Relaxed structures from a DFT study of an adlayer of CO on Si-terminated C54-TiSi2(111)

They can include metastable forms and reference structures, such as a clean host or a free molecule. Learned potentials proposed many of the starting structures, and made any amorphous part.

A slab (C18O18Si48Ti24), relaxed in rev-vdW-DF2 with the first 30 atoms held:
108
Lattice="11.8869 0 0 -3.2621 11.4608 0 0 0 25" pbc="T T F"
Si 0.07 2.651 6
Si 6.014 2.651 6
Si 2.945 6.471 6
Si 8.889 6.471 6
Si -0.123 10.292 6
Si 5.82 10.292 6
Si 3.042 1.896 6.934
Si 8.986 1.896 6.934
Si -0.026 5.716 6.934
Si 5.917 5.716 6.934
Si 2.849 9.536 6.934
Si 8.792 9.536 6.934
Ti 5.072 0.384 7.256
Ti 11.016 0.384 7.256
Ti 2.004 4.204 7.256
Ti 7.947 4.204 7.256
Ti -1.065 8.024 7.256
Ti 4.879 8.024 7.256
Ti -0.968 3.448 8.19
Ti 4.975 3.448 8.19
Ti 1.907 7.269 8.19
Ti 7.85 7.269 8.19
Ti -1.162 11.089 8.19
Ti 4.782 11.089 8.19
Si 1.062 1.936 8.512
Si 7.005 1.936 8.512
Si 3.937 5.757 8.512
Si 9.88 5.757 8.512
Si 0.868 9.577 8.512
Si 6.812 9.577 8.512
Si 3.98 1.24 9.391
Si 9.878 1.228 9.405
Si 6.833 5.053 9.391
Si -2.152 8.863 9.368
Si 3.774 8.868 9.416
Si 0.893 5.044 9.463
Si 2.923 3.498 9.7
Si 8.853 3.503 9.732
Si -0.152 7.298 9.744
Si 5.747 7.306 9.706
Si 2.725 11.133 9.725
Si 8.632 11.133 9.759
Si 5.883 2.744 10.512
Si 8.782 6.46 10.501
Si -0.206 10.358 10.518
Si 0.007 2.697 10.64
Si 2.862 6.492 10.698
Si 5.765 10.358 10.657
Ti 7.809 8.784 10.99
Ti 4.929 5.063 11.118
Ti 1.769 8.824 11.051
Ti 2.103 1.171 11.191
Ti 7.869 1.169 11.188
Ti -1.088 4.979 11.284
Ti 1.859 4.194 11.912
Ti 4.888 0.333 11.957
Si 9.798 2.7 12.044
Ti 7.785 4.191 11.972
Ti -1.285 7.952 12.007
Ti 4.793 8.14 12.023
Si 4.002 2.869 12.127
Si 6.858 6.658 12.054
Si -2.106 10.341 12.064
Si 3.704 10.356 12.07
Si 0.919 6.556 12.222
Ti 11.018 0.422 12.289
C 8.306 7.916 12.906
Si 6.197 2.366 12.967
Si 0.321 9.728 13.021
C 2.799 1.059 13.133
Si 0.821 2.231 13.081
Si 9.075 6.151 13.065
C 8.022 0.749 13.179
C 5.092 5.054 13.192
C -0.733 4.535 13.29
Si 2.63 7.831 13.262
Si 6.662 9.623 13.355
C 2.238 11.149 13.759
C 8.144 3.718 13.909
C 2.251 4.604 13.883
C -0.687 7.428 13.864
C -3.153 11.088 13.897
C 10.526 1.412 13.984
C 5.128 7.779 13.996
O 7.852 8.556 14.06
O 3.042 1.086 14.328
O 8.07 0.561 14.35
O 5.174 5.002 14.359
O -0.738 4.465 14.469
C 5.883 2.228 14.887
C 0.146 9.837 14.913
O 2.533 10.814 14.858
O 2.432 4.826 15.006
C 8.89 6.217 15.02
O -0.408 7.173 14.985
O -2.723 10.869 14.975
O 10.389 1.785 15.089
C 1.16 2.156 15.073
O 8.286 3.499 15.054
O 5.307 7.562 15.138
C 2.369 8.057 15.069
C 6.263 10.151 15.298
O 5.386 2.302 15.911
O -0.14 9.975 16.011
O 8.587 6.261 16.111
O 1.241 2.507 16.152
O 2.331 7.94 16.215
O 6.221 10.564 16.352

A slab (C18O18Si48Ti24), relaxed in rev-vdW-DF2 with the first 30 atoms held:
108
Lattice="11.8869 0 0 -3.2621 11.4608 0 0 0 25" pbc="T T F"
Si 0.07 2.651 6
Si 6.014 2.651 6
Si 2.945 6.471 6
Si 8.889 6.471 6
Si -0.123 10.292 6
Si 5.82 10.292 6
Si 3.042 1.896 6.934
Si 8.986 1.896 6.934
Si -0.026 5.716 6.934
Si 5.917 5.716 6.934
Si 2.849 9.536 6.934
Si 8.792 9.536 6.934
Ti 5.072 0.384 7.256
Ti 11.016 0.384 7.256
Ti 2.004 4.204 7.256
Ti 7.947 4.204 7.256
Ti -1.065 8.024 7.256
Ti 4.879 8.024 7.256
Ti -0.968 3.448 8.19
Ti 4.975 3.448 8.19
Ti 1.907 7.269 8.19
Ti 7.85 7.269 8.19
Ti -1.162 11.089 8.19
Ti 4.782 11.089 8.19
Si 1.062 1.936 8.512
Si 7.005 1.936 8.512
Si 3.937 5.757 8.512
Si 9.88 5.757 8.512
Si 0.868 9.577 8.512
Si 6.812 9.577 8.512
Si 3.976 1.228 9.437
Si 9.897 1.244 9.422
Si 0.865 5.066 9.43
Si 6.805 5.056 9.433
Si -2.141 8.882 9.358
Si 3.774 8.882 9.392
Si 2.904 3.486 9.735
Si -0.161 7.347 9.726
Si 2.677 11.118 9.656
Si 8.659 11.136 9.715
Si 8.858 3.505 9.768
Si 5.764 7.325 9.751
Si 5.909 2.755 10.541
Si 2.814 6.514 10.493
Si 8.822 6.473 10.498
Si -0.022 2.736 10.553
Si -0.287 10.318 10.638
Si 5.766 10.33 10.686
Ti 1.782 8.813 11.033
Ti 7.832 8.773 10.976
Ti 2.044 1.211 11.239
Ti 7.937 1.156 11.264
Ti -1.063 5.024 11.307
Ti 4.88 5.103 11.31
Ti 4.875 0.402 11.823
Ti 10.909 0.338 11.989
Ti 1.902 4.213 12.008
Ti 7.833 4.173 12.045
Ti -1.189 7.984 12.03
Si 3.646 10.362 11.965
Si 4.035 2.807 12.133
Si 0.892 6.597 12.126
Si 6.933 6.637 12.074
Si 9.92 2.723 12.162
Ti 4.859 8.147 12.193
Si -2.182 10.409 12.215
C 8.463 8.006 12.901
Si 6.316 2.213 13.002
Si 0.43 2.272 12.998
Si 3.107 6.427 12.963
Si 9.133 6.173 13.079
C 8.376 0.783 13.239
C 2.63 1.108 13.218
Si 6.857 9.598 13.244
Si 0.743 9.863 13.158
C -0.623 4.669 13.312
C 5.25 4.745 13.333
C 4.061 9.164 13.752
C -1.155 9.962 13.821
C 2.422 3.914 13.948
C -0.412 7.495 13.875
C 5.623 7.481 13.95
C 8.031 11.402 13.918
C 8.327 3.685 13.967
O 8.064 8.648 14.062
O 8.5 0.636 14.405
O 2.88 1.109 14.381
O -0.61 4.695 14.499
O 5.323 4.671 14.505
C 6.107 1.736 14.832
O 3.748 9.568 14.821
C 3 6.562 14.886
C 0.453 2.194 15.028
C 9.076 6.275 15.015
O -0.073 7.293 14.981
O -1.485 9.859 14.98
C 1.261 9.862 14.981
O 8.587 3.446 15.085
O 2.686 3.785 15.079
O 5.894 7.205 15.056
O 8.242 11.373 15.083
O 5.698 1.567 15.89
C 6.266 9.869 15.871
O 2.852 6.919 15.961
O 0.233 2.541 16.087
O 8.934 6.351 16.138
O 1.248 10.127 16.095
O 6.103 10.015 16.983

A slab (C18O18Si48Ti24), relaxed in rev-vdW-DF2 with the first 30 atoms held:
108
Lattice="11.8869 0 0 -3.2621 11.4608 0 0 0 25" pbc="T T F"
Si 0.07 2.651 6
Si 6.014 2.651 6
Si 2.945 6.471 6
Si 8.889 6.471 6
Si -0.123 10.292 6
Si 5.82 10.292 6
Si 3.042 1.896 6.934
Si 8.986 1.896 6.934
Si -0.026 5.716 6.934
Si 5.917 5.716 6.934
Si 2.849 9.536 6.934
Si 8.792 9.536 6.934
Ti 5.072 0.384 7.256
Ti 11.016 0.384 7.256
Ti 2.004 4.204 7.256
Ti 7.947 4.204 7.256
Ti -1.065 8.024 7.256
Ti 4.879 8.024 7.256
Ti -0.968 3.448 8.19
Ti 4.975 3.448 8.19
Ti 1.907 7.269 8.19
Ti 7.85 7.269 8.19
Ti -1.162 11.089 8.19
Ti 4.782 11.089 8.19
Si 1.062 1.936 8.512
Si 7.005 1.936 8.512
Si 3.937 5.757 8.512
Si 9.88 5.757 8.512
Si 0.868 9.577 8.512
Si 6.812 9.577 8.512
Si 3.952 1.248 9.413
Si 9.895 1.248 9.413
Si 0.883 5.069 9.413
Si 6.828 5.069 9.413
Si -2.185 8.889 9.414
Si 3.759 8.889 9.414
Si 2.915 3.516 9.735
Si 8.859 3.516 9.735
Si -0.152 7.337 9.736
Si 5.791 7.337 9.735
Si 2.722 11.157 9.736
Si 8.666 11.157 9.736
Si -0.025 2.74 10.529
Si 5.918 2.74 10.529
Si 2.851 6.561 10.529
Si 8.795 6.562 10.529
Si -0.219 10.38 10.53
Si 5.725 10.38 10.53
Ti 2.022 1.218 11.261
Ti 7.966 1.219 11.262
Ti -1.047 5.038 11.262
Ti 4.897 5.037 11.261
Ti 1.831 8.859 11.265
Ti 7.775 8.86 11.268
Ti 4.963 0.361 11.988
Ti 10.906 0.362 11.988
Ti 1.895 4.183 11.988
Ti 7.837 4.183 11.987
Ti -1.171 8.001 11.989
Ti 4.773 8 11.989
Si 3.99 2.757 12.135
Si 9.935 2.759 12.136
Si 0.924 6.577 12.137
Si 6.867 6.577 12.136
Si -2.141 10.4 12.142
Si 3.8 10.399 12.139
Si 0.335 2.356 12.997
Si 6.275 2.358 12.997
Si 3.208 6.177 12.999
Si 9.149 6.179 12.999
Si 0.137 9.995 13.002
Si 6.075 9.999 13.003
C 2.47 1.015 13.271
C 8.415 1.022 13.272
C -0.605 4.826 13.273
C 5.343 4.826 13.27
C 2.285 8.651 13.274
C 8.229 8.657 13.278
C 2.447 3.775 13.886
C 8.379 3.776 13.889
C -0.6 7.586 13.883
C 5.354 7.586 13.88
C 2.26 11.41 13.884
C 8.184 11.413 13.89
O 2.586 1.016 14.455
O 8.533 1.022 14.455
O -0.496 4.825 14.457
O 5.454 4.827 14.454
O 2.4 8.655 14.458
O 8.346 8.661 14.46
C 0.241 2.328 14.986
C 6.166 2.331 14.989
O 2.71 3.574 15.016
O 8.632 3.576 15.021
C 3.127 6.153 14.982
C 9.06 6.154 14.983
O -0.329 7.38 15.01
O 5.631 7.379 15.006
C 0.035 9.971 14.978
C 5.953 9.976 14.98
O 2.526 11.21 15.013
O 8.437 11.215 15.021
O -0.075 2.522 16.061
O 5.827 2.512 16.059
O 8.761 6.35 16.063
O 2.838 6.351 16.065
O 5.62 10.147 16.054
O -0.276 10.155 16.057

A slab (C21O21Si48Ti24), relaxed in rev-vdW-DF2 with the first 30 atoms held:
114
Lattice="11.8869 0 0 -3.2621 11.4608 0 0 0 25" pbc="T T F"
Si 0.07 2.651 6
Si 6.014 2.651 6
Si 2.945 6.471 6
Si 8.889 6.471 6
Si -0.123 10.292 6
Si 5.82 10.292 6
Si 3.042 1.896 6.934
Si 8.986 1.896 6.934
Si -0.026 5.716 6.934
Si 5.917 5.716 6.934
Si 2.849 9.536 6.934
Si 8.792 9.536 6.934
Ti 5.072 0.384 7.256
Ti 11.016 0.384 7.256
Ti 2.004 4.204 7.256
Ti 7.947 4.204 7.256
Ti -1.065 8.024 7.256
Ti 4.879 8.024 7.256
Ti -0.968 3.448 8.19
Ti 4.975 3.448 8.19
Ti 1.907 7.269 8.19
Ti 7.85 7.269 8.19
Ti -1.162 11.089 8.19
Ti 4.782 11.089 8.19
Si 1.062 1.936 8.512
Si 7.005 1.936 8.512
Si 3.937 5.757 8.512
Si 9.88 5.757 8.512
Si 0.868 9.577 8.512
Si 6.812 9.577 8.512
Si 3.98 1.227 9.431
Si 9.921 1.221 9.363
Si 0.897 5.061 9.374
Si -2.164 8.859 9.44
Si 3.776 8.861 9.387
Si 6.823 5.066 9.474
Si 8.767 3.509 9.604
Si 2.669 11.083 9.641
Si 2.886 3.477 9.745
Si -0.161 7.317 9.702
Si 5.775 7.324 9.723
Si 8.687 11.124 9.744
Si 2.791 6.469 10.529
Si 5.752 10.344 10.469
Si 0.149 2.746 10.612
Si 5.827 2.671 10.596
Si 8.723 6.519 10.705
Si -0.271 10.291 10.671
Ti -1.071 5.026 11.036
Ti 8.003 1.156 11.122
Ti 1.848 8.809 11.071
Ti 2.072 1.186 11.184
Ti 7.754 8.874 11.191
Ti 4.865 5.049 11.294
Si 9.864 2.75 11.59
Ti 4.973 0.318 11.885
Ti 10.907 0.487 11.93
Ti -1.162 7.96 11.946
Ti 7.846 4.213 11.954
Ti 4.636 8.036 11.95
Si 3.692 10.383 11.993
Ti 1.802 4.239 12.154
Si 0.963 6.738 12.209
Si -2.211 10.45 12.25
Si 3.917 2.735 12.341
Si 6.804 6.67 12.251
Si 6.558 2.217 12.824
Si 5.973 10.168 12.833
C 9.91 4.148 12.922
C 2.506 7.861 12.988
Si 3.289 6.132 13.054
C 8.525 1.142 13.167
C 2.317 1.152 13.23
Si 9.611 5.982 13.198
C 8.099 8.847 13.232
Si 0.609 9.847 13.197
Si -0.027 2.633 13.29
C 5.285 4.986 13.295
C 0.81 4.958 13.731
C 2.552 11.435 13.707
C 7.806 6.333 13.831
C 11.271 0.188 13.889
C 2.632 3.767 13.937
C -0.776 7.646 13.908
C 5.247 7.909 13.903
C -1.197 10.142 13.883
C 5.049 2.39 13.967
O 10.492 3.44 13.999
C 7.662 3.79 13.953
O 8.684 1.255 14.337
O 2.389 1.144 14.406
O 2.486 8.263 14.367
O 8.148 8.891 14.405
O 5.362 4.997 14.479
O 0.494 5.261 14.828
C 1.473 9.149 14.777
O 3.031 11.318 14.777
O 11.389 0.071 15.046
O 7.612 6.304 15.034
O 5.491 7.864 15.037
O -1.485 10.065 15.045
O 4.885 2.201 15.134
O 7.72 3.603 15.099
O 2.844 3.66 15.085
C 3.301 6.233 15.121
O -0.651 7.545 15.072
C 0.402 2.407 15.382
C 9.81 5.531 15.458
C 5.672 10.444 15.831
O 1.335 9.39 15.937
O 3.23 6.219 16.248
O 0.505 2.499 16.502
O 9.961 5.215 16.534
O 5.512 10.606 16.94

A slab (C21O21Si48Ti24), relaxed in rev-vdW-DF2 with the first 30 atoms held:
114
Lattice="11.8869 0 0 -3.2621 11.4608 0 0 0 25" pbc="T T F"
Si 0.07 2.651 6
Si 6.014 2.651 6
Si 2.945 6.471 6
Si 8.889 6.471 6
Si -0.123 10.292 6
Si 5.82 10.292 6
Si 3.042 1.896 6.934
Si 8.986 1.896 6.934
Si -0.026 5.716 6.934
Si 5.917 5.716 6.934
Si 2.849 9.536 6.934
Si 8.792 9.536 6.934
Ti 5.072 0.384 7.256
Ti 11.016 0.384 7.256
Ti 2.004 4.204 7.256
Ti 7.947 4.204 7.256
Ti -1.065 8.024 7.256
Ti 4.879 8.024 7.256
Ti -0.968 3.448 8.19
Ti 4.975 3.448 8.19
Ti 1.907 7.269 8.19
Ti 7.85 7.269 8.19
Ti -1.162 11.089 8.19
Ti 4.782 11.089 8.19
Si 1.062 1.936 8.512
Si 7.005 1.936 8.512
Si 3.937 5.757 8.512
Si 9.88 5.757 8.512
Si 0.868 9.577 8.512
Si 6.812 9.577 8.512
Si 9.907 1.238 9.416
Si 0.911 5.057 9.382
Si -2.148 8.853 9.44
Si 3.776 8.875 9.4
Si 3.922 1.227 9.453
Si 6.847 5.076 9.457
Si 2.883 3.501 9.725
Si 8.827 3.49 9.72
Si -0.158 7.329 9.717
Si 5.789 7.331 9.725
Si 2.68 11.123 9.704
Si 8.669 11.11 9.742
Si -0.06 2.656 10.505
Si 5.895 2.721 10.485
Si 2.851 6.494 10.512
Si 5.729 10.38 10.467
Si 8.811 6.505 10.697
Si -0.279 10.324 10.693
Ti -1.011 4.987 11.018
Ti 1.851 8.814 11.101
Ti 7.948 1.183 11.198
Ti 7.758 8.84 11.155
Ti 1.953 1.201 11.28
Ti 4.905 5.058 11.335
Ti 4.924 0.422 11.966
Ti 10.879 0.438 11.951
Ti 1.779 4.223 12.011
Ti 7.814 4.22 12.018
Ti -1.094 7.965 12.013
Ti 4.687 7.985 11.984
Si 3.848 2.77 12.068
Si 9.894 2.841 12.089
Si 3.66 10.398 12.068
Si 0.995 6.685 12.153
Si 6.924 6.612 12.262
Si -2.248 10.378 12.251
Si 6.241 2.47 12.806
Si 5.994 10.101 12.778
C -0.59 4.16 12.919
C 2.608 7.931 12.958
Si 0.231 2.422 13.076
Si 3.186 6.092 13.074
C 8.088 8.665 13.188
Si 0.662 9.855 13.204
C 8.11 0.944 13.259
C 2.299 1.046 13.32
C 5.271 4.835 13.354
C 7.985 5.834 13.607
Si 9.861 6.183 13.752
C -0.268 7.419 13.789
C 8.326 3.621 13.884
C 2.45 3.82 13.882
C -1.176 9.938 13.856
C 11.068 0.053 13.957
C 5.109 0.52 14.018
C 5.331 7.781 13.95
O -1.01 4.816 14.053
O 2.645 8.366 14.315
O 8.121 0.871 14.43
O 8.122 8.679 14.365
O 2.359 1.051 14.495
O 5.347 4.809 14.531
C 1.641 9.252 14.759
O 0.167 7.161 14.879
C 0.202 2.528 15.049
O 8.596 3.396 14.995
O 2.82 3.615 14.98
O 7.752 5.969 14.983
O -1.485 9.779 15.01
C 3.175 6.232 15.109
O 5.601 7.705 15.072
O 7.892 11.379 15.11
O 5.172 0.678 15.164
C 9.069 6.356 15.533
O 1.574 9.52 15.921
O 0.12 2.768 16.151
O 3.06 6.212 16.233
C 4.573 10.239 16.491
O 9.225 6.538 16.69
C 5.857 3.213 16.985
O 4.508 10.653 17.544
O 5.184 3.831 17.657
C 9.39 2.143 17.917
O 8.625 2.486 18.68

A slab (C21O21Si48Ti24), relaxed in rev-vdW-DF2 with the first 30 atoms held:
114
Lattice="11.8869 0 0 -3.2621 11.4608 0 0 0 25" pbc="T T F"
Si 0.07 2.651 6
Si 6.014 2.651 6
Si 2.945 6.471 6
Si 8.889 6.471 6
Si -0.123 10.292 6
Si 5.82 10.292 6
Si 3.042 1.896 6.934
Si 8.986 1.896 6.934
Si -0.026 5.716 6.934
Si 5.917 5.716 6.934
Si 2.849 9.536 6.934
Si 8.792 9.536 6.934
Ti 5.072 0.384 7.256
Ti 11.016 0.384 7.256
Ti 2.004 4.204 7.256
Ti 7.947 4.204 7.256
Ti -1.065 8.024 7.256
Ti 4.879 8.024 7.256
Ti -0.968 3.448 8.19
Ti 4.975 3.448 8.19
Ti 1.907 7.269 8.19
Ti 7.85 7.269 8.19
Ti -1.162 11.089 8.19
Ti 4.782 11.089 8.19
Si 1.062 1.936 8.512
Si 7.005 1.936 8.512
Si 3.937 5.757 8.512
Si 9.88 5.757 8.512
Si 0.868 9.577 8.512
Si 6.812 9.577 8.512
Si 9.92 1.238 9.396
Si 0.916 5.052 9.371
Si -2.165 8.868 9.434
Si 3.787 8.885 9.399
Si 3.946 1.228 9.467
Si 6.838 5.056 9.461
Si 8.822 3.468 9.684
Si -0.189 7.328 9.668
Si 5.801 7.319 9.714
Si 2.677 11.109 9.671
Si 8.679 11.13 9.743
Si 2.894 3.492 9.76
Si -0.051 2.65 10.508
Si 2.902 6.542 10.489
Si 5.749 10.354 10.481
Si 5.824 2.672 10.627
Si 8.782 6.487 10.711
Si -0.264 10.326 10.683
Ti -1.036 4.979 10.985
Ti 1.854 8.804 11.099
Ti 8.005 1.181 11.176
Ti 7.769 8.841 11.185
Ti 1.991 1.218 11.308
Ti 4.874 5.067 11.312
Ti 4.989 0.337 11.932
Ti 10.875 0.436 11.944
Ti 7.81 4.2 11.904
Si 0.886 6.55 11.921
Ti 1.758 4.204 12.019
Ti -1.078 7.972 11.989
Ti 4.724 8.017 11.952
Si 3.706 10.38 12.031
Si 9.896 2.887 12.069
Si -2.222 10.398 12.246
Si 6.888 6.601 12.259
Si 3.869 2.777 12.363
Si 5.995 10.115 12.84
Si 6.484 2.333 12.919
C -0.62 4.162 12.921
Si 3.078 6.202 13.029
C 2.744 8.11 12.996
Si 0.196 2.418 13.083
C 8.497 1.058 13.212
C 8.099 8.738 13.221
Si 0.689 9.779 13.209
C 5.261 5.04 13.324
C 2.359 1.045 13.356
Si 9.844 6.152 13.521
C -0.143 7.345 13.655
C 5.755 0.12 13.813
C 7.918 6.152 13.823
C -1.153 9.9 13.819
C 11.284 0.036 13.893
C 8.205 3.754 13.853
C 5.341 7.848 13.905
C 4.883 2.544 14.047
C 2.151 3.92 13.983
O -1.076 4.824 14.05
O 8.625 1.093 14.391
O 2.758 8.514 14.353
O 8.133 8.768 14.396
O 2.411 1.036 14.529
O 5.365 5.029 14.498
O 0.373 6.995 14.682
C 1.586 9.201 14.819
O 6.17 0.045 14.907
O 8.389 3.555 14.991
O 7.628 6.129 15.02
O 5.568 7.769 15.038
O -1.438 9.702 14.977
O 8.194 11.363 15.039
C -0.046 2.498 15.077
O 2.299 3.796 15.139
C 3.178 6.311 15.113
O 4.664 2.374 15.203
C 9.777 6.668 15.646
C 5.626 10.319 15.936
O 1.43 9.361 15.987
O -0.424 2.667 16.128
O 3.088 6.3 16.239
O 9.879 7.041 16.709
O 5.45 10.441 17.048
O 6.915 2.13 17.67
C 8.045 2.163 17.742

A slab (C21O21Si48Ti24), relaxed in rev-vdW-DF2 with the first 30 atoms held:
114
Lattice="11.8869 0 0 -3.2621 11.4608 0 0 0 25" pbc="T T F"
Si 0.07 2.651 6
Si 6.014 2.651 6
Si 2.945 6.471 6
Si 8.889 6.471 6
Si -0.123 10.292 6
Si 5.82 10.292 6
Si 3.042 1.896 6.934
Si 8.986 1.896 6.934
Si -0.026 5.716 6.934
Si 5.917 5.716 6.934
Si 2.849 9.536 6.934
Si 8.792 9.536 6.934
Ti 5.072 0.384 7.256
Ti 11.016 0.384 7.256
Ti 2.004 4.204 7.256
Ti 7.947 4.204 7.256
Ti -1.065 8.024 7.256
Ti 4.879 8.024 7.256
Ti -0.968 3.448 8.19
Ti 4.975 3.448 8.19
Ti 1.907 7.269 8.19
Ti 7.85 7.269 8.19
Ti -1.162 11.089 8.19
Ti 4.782 11.089 8.19
Si 1.062 1.936 8.512
Si 7.005 1.936 8.512
Si 3.937 5.757 8.512
Si 9.88 5.757 8.512
Si 0.868 9.577 8.512
Si 6.812 9.577 8.512
Si 3.965 1.21 9.371
Si 0.896 5.039 9.423
Si 6.834 5.046 9.395
Si -2.157 8.896 9.414
Si 3.742 8.882 9.419
Si 9.925 1.212 9.453
Si 2.843 3.48 9.63
Si 8.824 3.473 9.739
Si -0.144 7.305 9.723
Si 5.719 7.296 9.658
Si 2.695 11.146 9.745
Si 8.65 11.101 9.768
Si 8.85 6.624 10.48
Si -0.247 10.263 10.525
Si 5.598 10.252 10.548
Si -0.034 2.679 10.624
Si 2.758 6.472 10.559
Si 6.035 2.725 10.663
Ti 2.052 1.128 11.021
Ti 4.833 5.021 11.043
Ti -1.079 4.995 11.095
Ti 1.821 8.821 11.138
Ti 7.997 1.164 11.215
Ti 7.803 8.867 11.209
Si 3.823 2.772 11.718
Si 6.743 6.597 11.94
Ti 4.665 8.022 11.927
Ti -1.145 8.071 11.93
Ti 4.869 0.51 12
Ti 1.782 4.201 12.029
Ti 11.079 0.501 12.16
Si 9.891 2.785 12.187
Si 0.966 6.677 12.239
Ti 7.668 4.246 12.261
Si 3.571 10.421 12.342
Si -1.969 10.518 12.276
Si 9.248 6.221 12.785
Si 6.16 10.187 12.834
C 2.84 0.191 12.976
C 3.783 4.221 12.998
Si 3.466 6.108 13.027
C 2.426 7.784 13.05
C -0.819 4.831 13.112
Si 0.439 9.884 13.115
C 8.203 8.667 13.239
C 8.084 1.303 13.27
Si 5.704 2.864 13.457
Si 1.208 1.984 13.553
C 10.864 1.977 13.596
C 6.643 5.016 13.802
C 5.43 7.887 13.818
C -0.862 7.649 13.915
C 5.291 0.48 14.003
C 1.618 4.425 14.037
C 4.526 10.255 14.003
O 2.47 0.945 14.079
C 8.525 3.919 14.086
C 7.697 11.296 14.068
O 4.325 3.632 14.175
O -0.863 4.883 14.297
O 8.156 1.293 14.441
O 2.279 8.223 14.381
O 8.298 8.605 14.407
C 1.331 9.219 14.731
O 6.244 5.376 14.846
O 10.887 2.319 14.876
O 5.792 7.87 14.924
C 3.626 6.132 15.111
O -0.761 7.456 15.059
O 5.423 0.433 15.161
O 8.769 3.82 15.212
O 1.669 4.626 15.187
O 4.378 10.13 15.177
O 7.63 11.111 15.221
C 0.445 2.153 15.35
C 6.191 2.705 15.635
O 1.184 9.474 15.888
C -1.544 10.265 16.05
O 3.803 6.248 16.219
O 0.695 2.17 16.498
C 8.623 6.592 16.505
O 6.372 2.792 16.745
O -1.678 10.355 17.172
O 8.575 7.078 17.528

A slab (C21O21Si48Ti24), relaxed in rev-vdW-DF2 with the first 30 atoms held:
114
Lattice="11.8869 0 0 -3.2621 11.4608 0 0 0 25" pbc="T T F"
Si 0.07 2.651 6
Si 6.014 2.651 6
Si 2.945 6.471 6
Si 8.889 6.471 6
Si -0.123 10.292 6
Si 5.82 10.292 6
Si 3.042 1.896 6.934
Si 8.986 1.896 6.934
Si -0.026 5.716 6.934
Si 5.917 5.716 6.934
Si 2.849 9.536 6.934
Si 8.792 9.536 6.934
Ti 5.072 0.384 7.256
Ti 11.016 0.384 7.256
Ti 2.004 4.204 7.256
Ti 7.947 4.204 7.256
Ti -1.065 8.024 7.256
Ti 4.879 8.024 7.256
Ti -0.968 3.448 8.19
Ti 4.975 3.448 8.19
Ti 1.907 7.269 8.19
Ti 7.85 7.269 8.19
Ti -1.162 11.089 8.19
Ti 4.782 11.089 8.19
Si 1.062 1.936 8.512
Si 7.005 1.936 8.512
Si 3.937 5.757 8.512
Si 9.88 5.757 8.512
Si 0.868 9.577 8.512
Si 6.812 9.577 8.512
Si 3.984 1.214 9.421
Si 9.932 1.23 9.44
Si 0.862 5.033 9.434
Si 6.799 5.067 9.414
Si -2.133 8.867 9.391
Si 3.787 8.873 9.378
Si 2.887 3.466 9.721
Si 8.842 3.486 9.724
Si -0.181 7.31 9.732
Si 5.767 7.33 9.726
Si 2.719 11.135 9.727
Si 8.676 11.139 9.71
Si 5.917 2.777 10.511
Si 2.801 6.458 10.5
Si 8.755 6.452 10.5
Si 5.76 10.348 10.614
Si -0.087 2.665 10.691
Si -0.238 10.271 10.689
Ti 1.844 8.8 10.977
Ti 7.815 8.802 10.99
Ti 2.062 1.168 11.195
Ti 7.947 1.191 11.19
Ti -1.065 5.025 11.274
Ti 4.884 5.103 11.289
Ti 7.771 4.216 11.938
Ti 4.965 0.313 12.017
Ti 10.913 0.277 11.973
Ti 1.914 4.227 11.982
Ti -1.359 7.971 12.049
Ti 4.663 8.062 12.013
Si 4.002 2.809 12.089
Si 0.865 6.713 12.078
Si 6.854 6.694 12.078
Si 3.765 10.38 12.071
Si 9.812 2.768 12.245
Si -2.139 10.409 12.29
C 8.257 7.921 12.919
C 2.277 7.982 12.898
Si 6.239 2.332 12.973
C 2.761 0.972 13.106
Si 9.074 6.144 13.067
Si 3.119 6.246 13.058
C 8.399 0.892 13.17
Si 0.754 2.197 13.158
C -0.503 4.848 13.27
C 5.396 4.93 13.305
Si 6.597 9.62 13.297
C -1.074 9.632 13.621
C 10.825 2.372 13.779
C 2.587 3.842 13.842
Si 0.817 9.957 13.761
C 2.527 11.277 13.79
C 8.143 3.816 13.87
C -0.7 7.543 13.896
C 8.101 11.281 13.873
C 5.082 7.79 13.965
O 1.885 8.64 14.042
O 7.789 8.595 14.047
O 8.497 0.825 14.347
O 3.064 0.983 14.275
O -0.321 4.861 14.434
O 5.508 4.957 14.483
O 2.969 11.095 14.889
C 6.048 2.249 15.029
O 10.643 2.285 14.989
O 2.968 3.706 14.954
O 8.281 3.659 15.028
C 8.973 6.27 15.04
O -0.369 7.363 15.01
O -1.305 9.814 15.004
O 8.276 11.177 15.04
C 2.87 6.319 15.054
O 5.244 7.606 15.119
C 0.974 1.882 15.334
C 6.037 10.099 15.39
C 0.014 10.135 15.537
O 5.521 2.372 16.026
O 2.455 6.449 16.097
O 8.797 6.512 16.13
O 1.261 1.89 16.431
O 5.601 10.279 16.416
O 0.186 10.347 16.692
C 5.98 5.413 17.611
O 4.869 5.299 17.802
